Relaxed structures: Fm-3m ScAs(100) on Fm-3m Cu(110)

6 cells of ScAs(100) on 10 of Cu(110), with [01-1] along [1-1-4]; the film is strained by +3.2% and −2.7% in the plane and +0.1% along its normal. The learned potential PET-MAD placed the film on the substrate, for up to three pairs of terminations. DFT then relaxed up to 6 Å on each side of the interface, with the rest of the substrate held and the rest of the film rigid, and the same atoms of each slab alone.

The interface (30 As, 100 Cu and 30 Sc atoms), relaxed in r2SCAN+rVV10:
160
Lattice="2.5239 7.1388 0 -10.0957 7.1388 0 0 0 38.4" pbc="T T F"
Cu -1.258 1.783 7.079
Cu -6.306 5.352 7.079
Cu -3.782 5.352 7.079
Cu -1.258 5.352 7.079
Cu 1.266 5.352 7.079
Cu -8.83 8.921 7.079
Cu -6.306 8.921 7.079
Cu -3.782 8.921 7.079
Cu -1.258 8.922 7.079
Cu -6.306 12.491 7.079
Cu -5.044 3.568 8.214
Cu -2.52 3.568 8.214
Cu 0.004 3.568 8.214
Cu -10.092 7.137 8.214
Cu -7.568 7.137 8.214
Cu -5.044 7.137 8.214
Cu -2.52 7.137 8.214
Cu 0.004 7.137 8.214
Cu -7.568 10.706 8.214
Cu -5.044 10.706 8.214
Cu -1.257 1.785 9.512
Cu -6.305 5.354 9.512
Cu -3.781 5.354 9.512
Cu -1.257 5.354 9.512
Cu 1.267 5.354 9.512
Cu -8.829 8.924 9.512
Cu -6.305 8.924 9.512
Cu -3.781 8.924 9.512
Cu -1.257 8.924 9.512
Cu -6.305 12.493 9.512
Cu -5.046 3.569 10.747
Cu -2.523 3.569 10.747
Cu 0.001 3.569 10.747
Cu -10.094 7.139 10.747
Cu -7.57 7.139 10.747
Cu -5.046 7.139 10.747
Cu -2.523 7.139 10.747
Cu 0.001 7.139 10.747
Cu -7.57 10.708 10.747
Cu -5.046 10.708 10.747
Cu -1.262 1.785 11.985
Cu -6.31 5.354 11.985
Cu -3.786 5.354 11.985
Cu -1.262 5.354 11.985
Cu 1.262 5.354 11.985
Cu -8.834 8.924 11.985
Cu -6.31 8.924 11.985
Cu -3.786 8.924 11.985
Cu -1.262 8.924 11.985
Cu -6.31 12.493 11.985
Cu -0.005 3.569 13.25
Cu -7.573 7.147 13.249
Cu -5.045 7.139 13.248
Cu 2.516 7.142 13.236
Cu -7.573 10.701 13.249
Cu -5.043 10.707 13.231
Cu -5.045 3.58 13.256
Cu -2.531 3.571 13.261
Cu -2.518 7.138 13.261
Cu -0.005 7.13 13.256
Cu -1.285 1.776 14.497
Cu -1.273 5.349 14.512
Cu 1.258 5.328 14.494
Cu -6.311 5.385 14.495
Cu -3.777 5.362 14.512
Cu -8.846 8.93 14.493
Cu -6.303 8.918 14.49
Cu -3.766 8.932 14.492
Cu -1.264 8.926 14.508
Cu -6.313 12.495 14.471
Cu 2.505 7.124 15.701
Cu -5.035 10.724 15.684
Cu -0.048 3.54 15.754
Cu -5.043 3.622 15.768
Cu -2.533 3.557 15.788
Cu -0.01 7.095 15.768
Cu -7.583 7.177 15.768
Cu -5.007 7.171 15.751
Cu -2.517 7.155 15.787
Cu -7.568 10.674 15.767
Cu -6.309 12.492 16.918
Cu -1.276 1.705 17.021
Cu 1.213 5.215 17.019
Cu -6.27 5.5 17.022
Cu -8.87 8.918 17.025
Cu -6.287 8.933 17.022
Cu -1.263 8.93 17.049
Cu -3.773 9.002 17.005
Cu -1.301 5.335 17.074
Cu -3.752 5.384 17.074
Cu -5.001 10.869 18.062
Cu -7.621 14.092 18.092
Cu -0.041 3.476 18.233
Cu -5.048 3.619 18.221
Cu -0.009 7.095 18.221
Cu -5.014 7.24 18.23
Cu -2.535 3.506 18.267
Cu -7.668 7.205 18.315
Cu -2.521 7.223 18.269
Cu -7.481 10.663 18.316
As -6.326 12.538 20.007
As -7.589 8.96 20.198
As -1.261 3.066 20.323
As -3.818 7.723 20.318
Sc -1.279 8.961 20.418
Sc -0.014 0.715 20.51
As -5.086 4.161 20.476
Sc 1.236 4.294 20.537
Sc -2.547 5.39 20.48
Sc -6.312 6.502 20.549
As -0.004 6.624 20.486
Sc -5.073 10.079 20.513
As -0.002 0.647 23.144
As -2.542 5.395 23.148
Sc -7.59 8.966 23.148
As -1.28 8.965 23.125
As -5.082 10.146 23.144
Sc -1.285 3.03 23.174
Sc -5.062 4.186 23.188
As 1.258 4.214 23.158
As -6.341 6.579 23.163
Sc -0.022 6.605 23.189
Sc -3.797 7.761 23.173
Sc -6.329 12.536 23.173
Sc -0.018 0.637 25.877
As -1.28 3.016 25.877
As -5.066 4.206 25.877
Sc 1.244 4.206 25.877
Sc -2.542 5.396 25.877
Sc -6.328 6.586 25.877
As -0.018 6.586 25.877
As -3.804 7.776 25.877
As -7.59 8.965 25.877
Sc -1.28 8.965 25.877
Sc -5.066 10.155 25.877
As -6.328 12.535 25.877
As -0.021 0.638 28.591
Sc -1.279 3.019 28.614
Sc -5.065 4.209 28.614
As 1.241 4.207 28.591
As -2.545 5.397 28.591
As -6.331 6.587 28.591
Sc -0.017 6.589 28.614
Sc -3.803 7.779 28.614
Sc -7.589 8.968 28.614
As -1.283 8.967 28.591
As -5.069 10.156 28.591
Sc -6.327 12.538 28.614
Sc -0.021 0.642 31.227
Sc 1.24 4.211 31.227
Sc -2.546 5.401 31.227
Sc -6.331 6.591 31.227
Sc -1.284 8.97 31.227
Sc -5.069 10.16 31.227
As -1.28 3.019 31.41
As -5.066 4.209 31.41
As -0.018 6.588 31.41
As -3.804 7.778 31.41
As -7.59 8.968 31.41
As -6.328 12.537 31.41

The strained slab of Fm-3m ScAs(100) alone (30 As and 30 Sc atoms), relaxed in r2SCAN+rVV10:
60
Lattice="2.5239 7.1388 0 -10.0957 7.1388 0 0 0 25.6" pbc="T T F"
As -1.279 3.026 7.268
As -5.065 4.216 7.267
As -0.017 6.595 7.267
As -3.803 7.785 7.27
As -7.589 8.975 7.268
As -6.327 12.544 7.267
Sc -0.021 0.649 7.451
Sc 1.243 4.219 7.451
Sc -2.545 5.408 7.452
Sc -6.331 6.598 7.452
Sc -1.28 8.978 7.452
Sc -5.069 10.167 7.451
As -0.019 0.645 10.087
Sc -1.279 3.025 10.062
Sc -5.064 4.215 10.062
As 1.243 4.215 10.087
As -2.542 5.405 10.088
As -6.329 6.594 10.088
Sc -0.017 6.595 10.061
Sc -3.804 7.784 10.059
Sc -7.589 8.974 10.062
As -1.28 8.974 10.088
As -5.066 10.164 10.087
Sc -6.328 12.543 10.062
Sc -0.015 0.644 12.8
As -1.277 3.024 12.8
As -5.063 4.213 12.8
Sc 1.247 4.213 12.8
Sc -2.539 5.403 12.8
Sc -6.325 6.593 12.8
As -0.015 6.593 12.8
As -3.801 7.783 12.8
As -7.587 8.973 12.8
Sc -1.277 8.973 12.8
Sc -5.063 10.162 12.8
As -6.325 12.542 12.8
As -0.018 0.645 15.513
Sc -1.276 3.027 15.537
Sc -5.062 4.216 15.537
As 1.244 4.215 15.513
As -2.542 5.404 15.513
As -6.328 6.594 15.513
Sc -0.014 6.596 15.537
Sc -3.8 7.786 15.537
Sc -7.586 8.976 15.537
As -1.28 8.974 15.513
As -5.066 10.164 15.513
Sc -6.324 12.545 15.537
Sc -0.019 0.649 18.149
Sc 1.243 4.218 18.149
Sc -2.543 5.408 18.149
Sc -6.329 6.598 18.149
Sc -1.281 8.977 18.149
Sc -5.067 10.167 18.149
As -1.278 3.026 18.333
As -5.064 4.216 18.333
As -0.016 6.596 18.333
As -3.801 7.785 18.333
As -7.587 8.975 18.333
As -6.325 12.545 18.333
